Relaxed point defects in AgLiAl2Zn4O8 (P21)

Each is one defect in a periodic cell, named by the atoms that it adds and removes. Nearby atoms may have rearranged, and its site needn't be the most stable one. Unless it was free, the lattice is the bulk crystal's, which may come from another functional.

Zn in place of one O atom (Ag8Al16Li8O63Zn33, charge +3, atomic moments summing to 0.5 μB), relaxed in r2SCAN:
128
Lattice="0.0005 0 10.8721 0.0002 -10.3758 5.4361 13.1023 0 0.0463" pbc="T T T"
O 4.938 -0.46 0.686
O 11.389 -0.305 0.815
O 8.171 -0.874 0.965
O 1.651 -0.905 1.228
O 3.237 -3.224 1.725
O 6.579 -3.122 1.767
Zn 6.543 -0.303 1.774
Zn 3.276 -0.093 1.787
Zn 13.066 -0.071 1.83
O 0.374 -3.356 1.863
O 9.392 -3.322 1.915
Zn 9.739 -0.056 1.864
O 3.648 -5.877 3.634
Zn 3.33 -2.678 3.632
O 12.725 -0.756 3.647
O 3.7 -0.735 3.563
O 12.713 -5.946 3.685
O 6.497 -5.763 3.704
Zn 13.095 -2.674 3.717
Zn 6.598 -2.614 3.682
Zn 9.757 -2.634 3.723
O 9.877 -0.668 3.735
O 6.529 -0.5 3.718
O 9.854 -5.833 3.784
O 11.412 -3.499 4.261
Al 5.008 -5.169 4.446
Ag 1.637 -0.018 4.416
Ag 1.588 -5.215 4.549
Li 8.212 -5.207 4.533
Al 11.349 -5.235 4.526
O 4.973 -3.4 4.454
Al 4.984 -0.093 4.545
Al 11.359 -0.034 4.478
O 1.758 -8.046 4.741
O 1.694 -2.905 4.683
Li 8.31 -0.1 4.665
O 8.088 -8.37 4.754
O 8.126 -3.176 4.765
Li 4.926 -8.889 6.123
O 4.967 -5.613 6.174
O 4.966 -0.616 6.205
O 11.385 -0.283 6.227
O 11.409 -5.548 6.271
Li 4.909 -2.566 6.313
Al 8.054 -7.798 6.406
Al 1.717 -2.557 6.412
Al 8.129 -2.523 6.409
O 8.185 -0.774 6.444
Al 1.828 -7.792 6.48
O 8.13 -6.026 6.498
Ag 11.468 -2.593 6.486
Ag 11.487 -7.863 6.555
O 1.646 -0.826 6.662
O 1.731 -6.078 6.842
Zn 6.667 -4.908 6.853
O 3.397 -8.382 7.206
O 6.505 -8.368 7.198
Zn 3.266 -5.017 7.209
O 3.237 -3.121 7.153
O 6.61 -3.072 7.192
O 0.508 -8.56 7.332
Zn 9.779 -5.202 7.315
Zn 13.084 -5.234 7.28
O 0.402 -3.325 7.279
O 9.399 -3.278 7.341
Zn 13.051 -0.043 7.266
O 9.314 -8.501 7.377
Zn 5.08 -7.069 7.457
O 4.172 -6.048 8.813
Zn 3.263 -2.576 9.05
O 3.622 -0.682 8.979
Zn 0.001 -7.808 9.086
Zn 9.795 -7.779 9.145
O 12.797 -5.876 9.136
Zn 6.583 -2.645 9.12
Zn 13.085 -2.641 9.136
O 6.522 -0.67 9.102
O 12.69 -0.73 9.084
Zn 6.72 -8.519 9.167
Zn 3.285 -7.942 9.229
O 9.907 -5.826 9.186
Zn 9.737 -2.58 9.157
O 9.843 -0.621 9.192
O 11.439 -8.677 9.617
O 11.399 -3.464 9.656
Al 5.027 -0.095 9.796
O 4.947 -8.687 9.924
Ag 1.806 -5.251 9.91
Al 11.391 -5.195 9.943
O 4.91 -3.371 9.916
Al 11.333 -0.019 9.943
Li 8.169 -0.026 10.011
O 1.655 -2.952 10.122
O 8.243 -8.41 10.223
O 1.655 -8.068 10.176
Li 8.451 -5.151 10.198
Al 4.488 -5.025 10.184
O 8.131 -3.256 10.169
O 4.94 -5.769 11.669
O 11.379 -5.494 11.683
Li 4.946 -7.809 11.775
Li 4.895 -2.587 11.774
Al 8.099 -2.649 11.828
Al 1.722 -7.798 11.929
Al 8.099 -7.782 11.875
Ag 11.494 -7.814 11.894
O 8.126 -6.006 11.872
Al 1.717 -2.649 11.868
Ag 11.45 -2.624 11.921
O 1.64 -6.057 12.148
Zn 3.335 -10.363 12.593
O 3.248 -8.394 12.593
O 6.611 -8.38 12.62
Zn 6.558 -10.369 12.665
Zn 13.038 -5.265 12.74
Zn 3.275 -5.198 12.732
Zn 6.542 -5.148 12.676
Zn 9.766 -10.356 12.757
O 0.385 -8.515 12.79
O 9.434 -8.415 12.808
Zn 9.751 -5.264 12.773
Zn 3.369 -7.834 14.488
Zn 6.574 -7.769 14.501
Zn 0.021 -7.86 14.611
Zn 9.735 -7.802 14.646
O 4.983 -8.698 15.2
O 11.41 -8.652 15.159
Ag 1.586 -10.353 15.309

Zn in place of one Ag atom (Ag7Al16Li8O64Zn33, charge +1), loosely relaxed in r2SCAN:
128
Lattice="0.0005 0 10.8721 0.0002 -10.3758 5.4361 13.1023 0 0.0463" pbc="T T T"
O 4.94 -0.626 0.755
O 11.431 -0.326 0.803
O 8.139 -0.866 1.014
O 1.688 -0.909 1.338
O 3.254 -3.255 1.735
O 0.402 -3.37 1.831
O 6.599 -3.232 1.756
Zn 9.735 -0.059 1.836
Zn 13.094 -0.051 1.811
Zn 3.373 -0.012 1.76
Zn 6.532 -0.026 1.8
O 9.417 -3.305 1.866
O 3.668 -5.877 3.573
O 12.723 -5.933 3.613
Zn 0.015 -2.659 3.626
Zn 3.378 -2.648 3.607
Zn 6.559 -2.637 3.641
O 6.488 -5.812 3.697
O 9.866 -5.836 3.725
Zn 9.722 -2.638 3.695
O 9.974 -0.674 3.712
O 3.447 -0.594 3.724
O 6.387 -0.643 3.68
O 12.971 -0.63 3.786
O 11.435 -3.468 4.179
Ag 1.634 -5.207 4.427
Al 5.019 -5.218 4.495
Al 11.355 -5.21 4.453
O 4.942 -3.439 4.459
Zn 1.662 -0.134 4.525
Al 4.963 -0.026 4.53
Al 11.421 -0.02 4.494
Li 8.165 -5.247 4.585
O 1.704 -2.867 4.646
Li 8.165 -0.078 4.577
O 8.129 -8.41 4.726
O 1.707 -8.08 4.692
O 8.127 -3.199 4.713
O 4.959 -5.789 6.167
O 11.413 -5.474 6.206
O 4.96 -0.629 6.185
O 11.42 -0.311 6.234
Li 4.938 -7.822 6.311
Li 4.941 -2.647 6.307
Al 1.764 -7.787 6.435
Al 8.069 -7.828 6.393
O 8.139 -6.056 6.423
Al 1.763 -2.593 6.388
Al 8.062 -2.636 6.389
O 8.142 -0.862 6.424
Ag 11.459 -7.796 6.468
Ag 11.43 -2.634 6.462
O 1.69 -0.795 6.45
O 1.689 -6.049 6.708
O 3.241 -8.423 7.182
O 6.598 -8.413 7.203
Zn 3.384 -5.19 7.191
Zn 6.541 -5.223 7.238
Zn 13.09 -5.213 7.231
O 3.23 -3.201 7.162
O 6.594 -3.225 7.194
Zn 3.4 -0.033 7.223
Zn 6.541 -0.036 7.249
O 0.408 -8.518 7.282
O 9.417 -8.492 7.312
Zn 9.725 -5.256 7.266
O 0.406 -3.277 7.26
O 9.403 -3.306 7.308
Zn 9.727 -0.062 7.28
Zn 13.08 -0.082 7.284
O 3.667 -5.904 9.027
O 3.652 -0.699 9.037
Zn 0.031 -7.847 9.095
Zn 3.364 -7.845 9.07
Zn 6.565 -7.823 9.098
Zn 9.723 -7.832 9.148
O 12.726 -5.94 9.057
O 6.492 -5.827 9.127
Zn 0.013 -2.679 9.112
Zn 3.376 -2.658 9.07
Zn 6.565 -2.635 9.087
Zn 9.718 -2.635 9.138
O 12.735 -0.751 9.086
O 6.478 -0.637 9.143
O 9.861 -5.858 9.154
O 9.872 -0.662 9.174
O 11.435 -8.668 9.633
O 11.415 -3.499 9.618
Ag 1.636 -5.215 9.817
O 4.946 -8.635 9.915
Al 5.03 -5.242 9.938
Al 11.341 -5.235 9.896
O 4.955 -3.469 9.894
Ag 1.633 -0.015 9.948
Al 11.352 -0.039 9.92
Li 8.166 -5.253 10.02
Li 8.164 -0.062 10.029
Al 5.015 -0.043 9.952
O 1.697 -8.457 10.133
O 1.706 -2.888 10.127
O 8.13 -8.433 10.161
O 8.128 -3.219 10.158
O 4.968 -5.82 11.605
O 11.406 -5.508 11.643
Li 4.942 -2.673 11.734
Li 4.949 -7.834 11.757
Al 8.071 -7.838 11.828
Al 8.068 -2.642 11.826
Al 1.764 -7.895 11.854
Ag 11.469 -7.821 11.912
O 8.14 -6.064 11.859
Ag 11.467 -2.655 11.895
Al 1.766 -2.636 11.875
O 1.692 -6.142 12.023
O 3.258 -8.448 12.615
O 6.604 -8.419 12.644
Zn 0.004 -5.299 12.603
Zn 3.364 -5.245 12.602
O 0.398 -8.552 12.732
Zn 9.725 -5.259 12.701
Zn 6.54 -5.232 12.673
O 9.421 -8.49 12.75
Zn 0.013 -7.854 14.545
Zn 3.378 -7.83 14.501
Zn 6.562 -7.814 14.534
Zn 9.722 -7.814 14.584
O 11.417 -8.679 15.085
O 4.953 -8.646 15.349

Zn in place of one Al atom (Ag8Al15Li8O64Zn33, charge -1), loosely relaxed in r2SCAN:
128
Lattice="0.0005 0 10.8721 0.0002 -10.3758 5.4361 13.1023 0 0.0463" pbc="T T T"
O 4.976 -0.61 0.742
O 11.396 -0.332 0.782
O 8.127 -0.86 0.997
O 1.704 -0.894 1.295
O 3.276 -3.238 1.742
O 6.583 -3.211 1.769
Zn 9.731 -0.077 1.834
Zn 13.077 -0.094 1.797
Zn 3.386 -0.015 1.766
Zn 6.542 -0.016 1.815
O 0.443 -3.357 1.878
O 9.376 -3.294 1.908
O 3.703 -5.881 3.594
Zn 3.385 -2.638 3.629
O 12.699 -0.769 3.627
O 3.696 -0.689 3.594
O 12.731 -5.95 3.704
O 6.502 -5.802 3.704
Zn 0.015 -2.683 3.677
Zn 6.565 -2.615 3.657
Zn 9.72 -2.635 3.725
O 9.844 -0.665 3.732
O 6.502 -0.619 3.703
O 9.838 -5.848 3.78
O 11.41 -3.493 4.212
Ag 1.654 -5.206 4.438
Ag 1.619 -0.043 4.435
Al 5.04 -5.216 4.519
Al 11.336 -5.232 4.493
O 4.967 -3.444 4.48
Al 5.039 -0.025 4.513
Al 11.332 -0.047 4.463
Li 8.163 -5.239 4.606
Li 8.167 -0.055 4.598
O 8.117 -8.409 4.725
O 1.72 -8.105 4.685
O 8.114 -3.211 4.736
O 1.723 -2.883 4.692
O 4.977 -5.798 6.183
O 11.389 -5.492 6.238
O 4.979 -0.614 6.177
O 11.396 -0.311 6.213
Li 4.94 -7.82 6.318
Li 4.942 -2.639 6.315
Al 1.772 -7.817 6.431
Al 8.067 -7.821 6.39
O 8.117 -6.051 6.404
Al 1.777 -2.618 6.441
Al 8.063 -2.626 6.4
O 8.134 -0.854 6.434
Ag 11.47 -7.81 6.496
Ag 11.472 -2.643 6.505
O 1.714 -6.079 6.672
O 1.701 -0.883 6.714
O 3.262 -8.422 7.182
O 6.597 -8.4 7.209
Zn 13.093 -5.266 7.245
Zn 3.38 -5.214 7.202
O 3.265 -3.237 7.178
O 6.595 -3.213 7.208
Zn 13.084 -0.069 7.237
Zn 3.388 -0.021 7.198
O 0.418 -8.562 7.264
O 9.403 -8.513 7.294
Zn 6.551 -5.216 7.255
Zn 9.713 -5.249 7.288
O 0.417 -3.34 7.272
O 9.405 -3.285 7.311
Zn 6.543 -0.017 7.25
Zn 9.729 -0.049 7.278
O 12.823 -5.989 9.009
O 3.678 -5.874 9.036
O 3.701 -0.691 9.027
Zn 0.024 -7.872 9.093
Zn 3.373 -7.823 9.077
Zn 6.579 -7.8 9.101
Zn 9.712 -7.815 9.13
O 9.671 -5.896 9.1
O 6.483 -5.809 9.141
Zn 0.026 -2.663 9.104
Zn 3.381 -2.641 9.067
Zn 6.565 -2.614 9.096
O 12.727 -0.719 9.061
O 6.503 -0.616 9.139
Zn 9.72 -2.624 9.153
O 9.841 -0.629 9.164
O 11.407 -8.697 9.603
O 11.42 -3.322 9.679
O 4.968 -8.631 9.911
Ag 1.6 -5.205 9.895
Al 5.025 -5.217 9.95
Zn 11.298 -5.249 9.946
O 4.964 -3.444 9.914
Ag 1.643 -0.043 9.893
Al 5.039 -0.025 9.949
Al 11.34 -0.045 9.907
Li 8.155 -5.24 10.034
Li 8.17 -0.05 10.032
O 1.726 -8.121 10.141
O 1.73 -2.879 10.135
O 8.117 -8.43 10.177
O 8.113 -3.205 10.17
O 4.972 -5.804 11.614
Li 4.94 -7.827 11.748
Li 4.939 -2.634 11.744
Al 8.07 -7.82 11.833
Ag 11.471 -7.791 11.835
Al 8.059 -2.631 11.836
Al 1.77 -7.819 11.883
O 8.122 -6.049 11.883
O 11.401 -5.525 11.873
Ag 11.474 -2.7 11.926
Al 1.78 -2.627 11.885
O 1.71 -6.087 12.172
O 3.265 -8.429 12.618
O 6.596 -8.4 12.644
Zn 3.388 -5.211 12.636
O 0.405 -8.535 12.723
Zn 0.003 -5.276 12.683
Zn 6.533 -5.209 12.686
O 9.409 -8.481 12.757
Zn 9.707 -5.248 12.752
Zn 0.012 -7.869 14.544
Zn 3.379 -7.828 14.505
Zn 6.569 -7.798 14.531
Zn 9.725 -7.818 14.587
O 11.409 -8.677 15.09
O 4.968 -8.63 15.351

Al in place of one O atom (Ag8Al17Li8O63Zn32, charge +1), loosely relaxed in r2SCAN:
128
Lattice="0.0005 0 10.8721 0.0002 -10.3758 5.4361 13.1023 0 0.0463" pbc="T T T"
O 4.947 -0.573 0.724
O 11.347 -0.387 0.777
O 8.133 -0.844 0.98
O 1.641 -0.871 1.348
O 6.596 -3.207 1.737
O 0.385 -3.354 1.816
Zn 13.001 -0.058 1.788
Zn 3.354 -0.008 1.757
Zn 6.536 -0.031 1.802
Zn 9.715 -0.005 1.816
O 9.419 -3.295 1.852
O 12.646 -5.969 3.62
O 3.698 -5.89 3.56
O 6.516 -5.788 3.61
Zn 3.361 -2.649 3.595
Zn 6.544 -2.622 3.627
O 12.662 -0.769 3.625
O 3.641 -0.695 3.588
O 9.796 -5.84 3.662
Zn 13.068 -2.682 3.676
Zn 9.705 -2.646 3.687
O 9.807 -0.672 3.692
O 6.461 -0.629 3.682
O 11.383 -3.54 4.302
Ag 1.629 -5.272 4.367
Al 11.27 -5.288 4.442
Al 5.062 -5.225 4.43
Li 8.136 -5.23 4.539
O 4.941 -3.456 4.458
Ag 1.588 -0.069 4.456
Al 11.28 -0.077 4.466
Al 4.999 -0.039 4.491
Li 8.13 -0.075 4.569
O 8.109 -8.4 4.687
O 1.691 -8.064 4.67
O 8.103 -3.22 4.695
O 1.677 -2.96 4.653
O 5.039 -5.852 6.086
O 4.94 -0.657 6.15
O 11.328 -0.433 6.2
Li 4.968 -7.863 6.304
Ag 11.365 -7.092 6.319
Li 4.948 -2.664 6.27
Al 1.664 -7.87 6.42
Al 8.086 -7.812 6.35
O 8.113 -6.036 6.371
Al 1.718 -2.715 6.382
Al 8.041 -2.642 6.357
O 8.105 -0.874 6.414
Ag 11.489 -2.737 6.549
O 1.545 -6.105 6.735
O 1.624 -1.018 6.753
Zn 3.441 -5.423 6.989
Zn 3.328 -0.073 7.121
O 0.214 -8.484 7.199
O 3.166 -8.392 7.191
O 6.645 -8.415 7.196
O 9.527 -8.406 7.192
Zn 9.718 -5.269 7.207
Zn 6.554 -5.211 7.227
O 3.168 -3.346 7.242
O 6.579 -3.219 7.188
Zn 12.998 -0.191 7.229
Zn 6.505 -0.031 7.22
Al 13.093 -5.403 7.292
O 0.424 -3.652 7.252
O 9.383 -3.331 7.273
Zn 9.682 -0.052 7.251
Zn 2.061 -4.236 8.731
O 12.529 -6.017 8.84
O 3.654 -5.834 8.915
O 3.704 -0.507 8.997
Zn 13.055 -7.955 9.139
Zn 3.31 -7.802 9.1
Zn 6.533 -7.813 9.077
Zn 9.683 -7.84 9.084
O 9.76 -5.858 9.111
O 6.462 -5.816 9.098
Zn 6.606 -2.598 9.074
Zn 9.679 -2.595 9.099
Zn 3.605 -2.375 9.118
O 12.631 -0.754 9.078
O 6.491 -0.608 9.122
O 9.812 -0.627 9.146
Zn 13.036 -2.624 9.325
O 11.356 -3.532 9.508
O 11.349 -8.708 9.67
Al 11.249 -5.258 9.828
O 4.914 -8.638 9.879
Al 5 -5.214 9.893
O 4.994 -3.432 9.894
Al 11.278 -0.004 9.931
Li 8.12 -5.238 9.989
Li 8.147 -0.033 10.017
O 8.107 -8.428 10.116
O 8.133 -3.207 10.15
O 1.782 -2.609 10.052
O 1.633 -8.097 10.181
Ag 1.276 -5.549 10.487
O 4.913 -5.808 11.553
O 11.345 -5.519 11.576
Li 4.911 -7.842 11.723
Al 8.052 -7.832 11.779
O 8.099 -6.06 11.8
Ag 11.463 -2.678 11.818
Li 4.94 -2.629 11.751
Al 8.071 -2.615 11.815
Ag 11.5 -7.826 11.9
Al 1.757 -2.595 11.861
Al 1.714 -7.944 11.965
O 1.62 -6.269 12.513
O 3.25 -8.498 12.604
O 6.587 -8.417 12.596
Zn 9.667 -5.251 12.642
Zn 3.329 -5.237 12.598
Zn 6.504 -5.205 12.595
O 3.236 -3.25 12.581
O 9.411 -8.474 12.702
Zn 12.98 -5.254 12.713
O 0.339 -8.683 12.752
Zn 3.383 -7.841 14.483
Zn 6.578 -7.777 14.472
Zn 9.696 -7.829 14.541
Zn 13.078 -7.896 14.575
O 11.37 -8.629 15.2
Ag 1.581 -10.372 15.369
Al 5.071 -10.319 15.384
O 4.994 -8.562 15.354

Al in place of one O atom (Ag8Al17Li8O63Zn32, charge +3), loosely relaxed in r2SCAN:
128
Lattice="0.0005 0 10.8721 0.0002 -10.3758 5.4361 13.1023 0 0.0463" pbc="T T T"
O 4.946 -0.578 0.731
O 11.366 -0.38 0.768
O 8.142 -0.847 0.978
O 1.659 -0.887 1.195
O 3.228 -3.237 1.715
O 6.59 -3.211 1.74
Zn 13.033 -0.081 1.745
Zn 3.352 -0.018 1.746
O 0.382 -3.334 1.823
Zn 6.543 -0.041 1.804
Zn 9.723 -0.009 1.807
O 9.412 -3.309 1.856
O 12.715 -5.96 3.635
O 3.67 -5.877 3.576
O 6.51 -5.799 3.604
Zn 3.357 -2.648 3.613
Zn 6.545 -2.625 3.63
O 3.611 -0.691 3.586
O 12.7 -0.736 3.606
O 9.842 -5.851 3.678
Zn 13.09 -2.651 3.693
Zn 9.697 -2.643 3.683
O 9.828 -0.672 3.685
O 6.444 -0.635 3.686
O 11.41 -3.526 4.288
Ag 1.653 -5.259 4.441
Al 11.317 -5.274 4.419
Al 5.066 -5.229 4.427
Li 8.143 -5.237 4.531
O 4.932 -3.461 4.463
Ag 1.598 -0.097 4.499
Al 11.296 -0.085 4.464
Al 4.984 -0.041 4.49
Li 8.128 -0.084 4.564
O 8.121 -8.408 4.679
O 1.706 -7.977 4.7
O 8.108 -3.227 4.697
O 1.665 -2.968 4.722
O 5.052 -5.872 6.083
O 4.92 -0.647 6.158
O 11.377 -0.477 6.194
Li 4.996 -7.887 6.3
Al 8.102 -7.825 6.342
Ag 11.361 -7.107 6.321
Li 4.96 -2.661 6.273
O 8.125 -6.044 6.36
Al 8.043 -2.641 6.358
O 8.114 -0.875 6.412
Al 1.679 -7.831 6.452
Ag 11.478 -2.799 6.521
Al 1.74 -2.707 6.455
O 1.637 -1.007 6.811
O 1.561 -6.068 6.868
Zn 3.471 -5.417 6.946
Zn 3.342 -0.029 7.14
O 0.225 -8.496 7.177
O 3.176 -8.387 7.199
O 6.665 -8.426 7.191
O 9.562 -8.395 7.183
Al 13.041 -5.365 7.221
Zn 9.664 -5.256 7.242
Zn 6.567 -5.213 7.216
O 6.581 -3.228 7.187
Zn 9.701 -0.063 7.23
Zn 13.02 -0.111 7.208
Zn 6.514 -0.037 7.216
O 3.182 -3.375 7.292
O 9.389 -3.323 7.286
O 0.499 -3.658 7.413
O 12.539 -5.917 8.844
Zn 2.148 -4.399 8.809
O 3.519 -5.775 8.987
O 3.646 -0.515 9.036
Zn 13.051 -8.064 9.091
Zn 9.674 -7.861 9.087
Zn 3.316 -7.83 9.096
Zn 6.536 -7.835 9.07
O 9.738 -5.868 9.117
O 6.395 -5.834 9.077
Zn 6.588 -2.611 9.072
Zn 9.646 -2.566 9.112
Zn 3.59 -2.376 9.082
O 12.658 -0.703 9.067
O 6.46 -0.629 9.113
O 9.83 -0.613 9.134
Zn 13.001 -2.574 9.237
O 11.344 -3.487 9.528
O 11.355 -8.704 9.693
Al 11.179 -5.202 9.836
O 4.905 -8.633 9.881
Al 4.972 -5.208 9.905
O 4.948 -3.433 9.893
Li 8.076 -5.256 9.985
Li 8.141 -0.039 10.006
O 8.105 -8.436 10.111
O 1.637 -8.112 10.15
O 1.703 -2.968 10.05
O 8.115 -3.22 10.151
Ag 0.822 -5.738 10.356
O 4.923 -5.81 11.555
O 11.362 -5.482 11.576
Li 4.942 -7.837 11.731
Al 8.066 -7.845 11.777
O 8.111 -6.07 11.798
Al 1.752 -2.63 11.84
Li 4.945 -2.614 11.762
Al 8.066 -2.62 11.818
Al 1.759 -7.875 11.929
Ag 11.512 -7.794 11.907
Ag 11.435 -2.651 11.856
O 1.683 -6.114 12.235
O 3.256 -8.451 12.619
O 6.605 -8.428 12.597
Zn 3.401 -5.201 12.628
Zn 6.527 -5.205 12.595
O 0.383 -8.591 12.743
O 9.446 -8.482 12.68
Zn 9.657 -5.256 12.66
Zn 12.98 -5.205 12.765
Zn 3.401 -7.837 14.509
Zn 6.586 -7.79 14.47
Zn 9.695 -7.842 14.524
Zn 13.095 -7.902 14.604
O 11.385 -8.607 15.206
Ag 1.559 -10.322 15.301
Al 11.283 -10.361 15.366
Al 5.056 -10.333 15.39
O 4.997 -8.576 15.351

Al in place of one O atom (Ag8Al17Li8O63Zn32, charge +5), loosely relaxed in r2SCAN:
128
Lattice="0.0005 0 10.8721 0.0002 -10.3758 5.4361 13.1023 0 0.0463" pbc="T T T"
O 4.954 -0.501 0.69
O 11.375 -0.278 0.839
O 8.197 -0.928 0.936
O 1.639 -0.932 1.152
O 3.238 -3.207 1.732
Zn 3.296 -0.268 1.73
O 6.583 -3.085 1.772
Zn 6.527 -0.69 1.798
Zn 13.069 -0.08 1.821
O 0.357 -3.359 1.853
O 9.4 -3.381 1.929
Zn 9.701 -0.045 1.874
Zn 3.328 -2.66 3.648
O 12.741 -0.758 3.645
O 3.685 -0.686 3.562
O 3.631 -5.88 3.659
O 12.744 -5.94 3.69
O 6.487 -5.742 3.718
Zn 6.618 -2.689 3.734
Zn 9.775 -2.658 3.722
Zn 13.081 -2.682 3.71
O 9.88 -0.694 3.731
O 6.534 -0.52 3.71
O 9.877 -5.866 3.783
O 11.422 -3.518 4.295
Al 4.992 -5.174 4.45
Al 11.362 -5.26 4.532
Li 8.254 -5.214 4.509
O 4.957 -3.407 4.488
Al 5.008 -0.092 4.545
Al 11.358 -0.044 4.466
Ag 1.576 -5.194 4.565
O 1.696 -2.894 4.682
Li 8.328 -0.095 4.67
O 8.04 -8.36 4.801
O 1.766 -7.999 4.755
O 8.142 -3.198 4.791
Li 5.101 -9.001 6.211
O 4.958 -5.663 6.196
O 4.962 -0.59 6.207
O 11.389 -0.267 6.222
O 11.428 -5.612 6.273
Li 4.925 -2.515 6.331
Al 7.985 -7.715 6.425
Al 1.703 -2.501 6.399
Al 8.151 -2.504 6.421
O 8.183 -0.761 6.447
Al 1.853 -7.768 6.485
O 8.177 -5.96 6.45
Ag 11.483 -2.579 6.489
Ag 11.423 -7.915 6.598
O 1.637 -0.773 6.639
Zn 6.73 -4.848 6.743
O 1.754 -6.071 6.934
Zn 3.179 -4.891 7.123
O 3.244 -3.044 7.148
O 3.529 -8.212 7.171
O 6.609 -3.057 7.188
O 6.337 -7.94 7.259
Al 4.85 -6.992 7.339
Zn 9.815 -5.177 7.318
Zn 13.062 -5.215 7.279
O 0.436 -3.32 7.29
Zn 13.035 -0.01 7.278
O 0.614 -8.603 7.372
O 9.417 -3.261 7.352
O 9.123 -8.53 7.451
O 4.346 -6.068 8.734
O 3.597 -0.634 8.997
Zn 6.766 -8.546 9.093
Zn 13.08 -7.806 9.102
O 12.791 -5.878 9.122
Zn 6.596 -2.633 9.117
Zn 13.087 -2.649 9.143
Zn 3.261 -2.517 9.051
O 6.506 -0.67 9.104
O 12.692 -0.74 9.095
Zn 9.769 -7.784 9.16
O 9.911 -5.836 9.177
Zn 9.746 -2.579 9.167
O 9.844 -0.622 9.202
Zn 3.281 -8.156 9.251
O 11.429 -8.69 9.563
O 11.408 -3.47 9.672
Ag 1.608 -10.355 9.841
Al 5.024 -0.075 9.794
O 4.987 -8.686 9.897
Ag 1.783 -5.303 9.899
Al 11.389 -5.205 9.945
O 4.883 -3.394 9.873
Li 8.165 -0.022 10.027
Al 11.33 -0.021 9.957
Al 4.573 -5.063 10.122
O 1.702 -3.079 10.108
O 8.219 -8.424 10.242
O 1.679 -7.933 10.157
Li 8.467 -5.181 10.195
O 8.12 -3.301 10.153
O 4.914 -5.743 11.653
O 11.391 -5.526 11.679
Li 4.881 -2.681 11.726
Li 4.95 -7.81 11.767
Al 8.145 -2.705 11.811
Al 1.726 -7.756 11.937
Al 8.079 -7.793 11.89
Ag 11.45 -7.843 11.866
O 8.105 -6.012 11.872
Al 1.703 -2.688 11.851
Ag 11.425 -2.608 11.923
O 1.665 -6.007 12.125
Zn 3.334 -10.336 12.591
O 3.249 -8.367 12.593
O 6.585 -8.369 12.644
Zn 6.566 -10.357 12.67
Zn 13.028 -5.269 12.741
Zn 6.544 -5.16 12.682
Zn 9.769 -10.356 12.765
O 0.381 -8.479 12.776
O 9.411 -8.419 12.833
Zn 9.767 -5.32 12.773
Zn 3.283 -5.181 12.765
Zn 3.382 -7.849 14.501
Zn 6.563 -7.766 14.514
Zn 0.008 -7.856 14.609
Zn 9.713 -7.829 14.676
O 11.411 -8.65 15.189
Ag 1.544 -10.293 15.279
O 4.983 -8.68 15.286
